Relaxed point defects in AgIn3Se5 (P1)

Each is one defect in a periodic cell, named by the atoms that it adds and removes. Nearby atoms may have rearranged, and its site needn't be the most stable one. Unless it was free, the lattice is the bulk crystal's, which may come from another functional.

One Ag vacancy (Ag6In21Se35), relaxed in r2SCAN+rVV10:
62
Lattice="-8.7521 -6.5945 -0.0231 -17.4966 -13.1501 13.0451 -11.6592 6.5594 -6.5316" pbc="T T T"
Se -15.837 0.648 -4.56
In -17.478 -1.195 -3.921
Se -16.035 -3.338 -3.236
Se -13.198 3.132 -3.202
Ag -8.937 1.161 -2.567
Se -13.098 -0.441 -1.891
Se -18.775 -0.623 -1.769
Se -7.094 -0.582 -1.784
In -20.303 -2.633 -1.341
In -8.586 -2.6 -1.268
In -14.393 -2.528 -1.286
Se -24.842 -4.824 -0.747
Se -19.185 -4.812 -0.54
Se -13.352 -4.759 -0.549
Se -21.989 -1.834 0.56
Se -16.159 -1.81 0.586
Se -10.351 -1.824 0.56
Se -4.494 -1.816 0.57
In -23.306 -4.049 1.126
In -5.736 -4.054 1.212
In -17.444 -4.017 1.182
In -11.62 -4.036 1.214
Se -27.547 -6.014 1.679
Se -21.748 -6.018 1.73
Se -15.918 -6.023 1.693
Se -10.085 -6.037 1.713
In -11.673 -7.87 2.607
In -29.181 -7.811 2.557
In -23.373 -7.806 2.616
In -17.542 -7.815 2.58
Se -27.682 -9.901 3.264
Se -21.866 -9.908 3.278
Se -24.761 -3.326 3.256
Se -7.286 -3.303 3.269
Ag -26.408 -5.411 3.947
Ag -20.579 -5.39 3.973
Ag -14.775 -5.409 3.956
Ag -8.899 -5.406 3.959
Se -18.761 -7.153 4.743
Se -12.948 -7.155 4.723
Se -24.588 -7.145 4.787
In -31.917 -9.169 5.224
In -14.388 -9.224 5.231
In -26.098 -9.16 5.267
In -20.262 -9.166 5.263
Se -30.824 -11.358 5.99
Se -25.003 -11.362 5.988
Se -19.164 -11.37 5.978
Se -27.816 -8.383 7.13
Se -21.984 -8.391 7.113
Se -16.139 -8.402 7.069
In -23.283 -10.583 7.747
In -17.443 -10.582 7.724
In -29.13 -10.575 7.789
Se -27.581 -12.593 8.212
Se -21.744 -12.588 8.225
In -23.364 -14.388 9.103
In -29.211 -14.349 9.169
Se -27.694 -16.467 9.791
Ag -20.592 -11.972 10.488
Se -18.748 -13.716 11.253
Se -24.987 -17.949 12.513
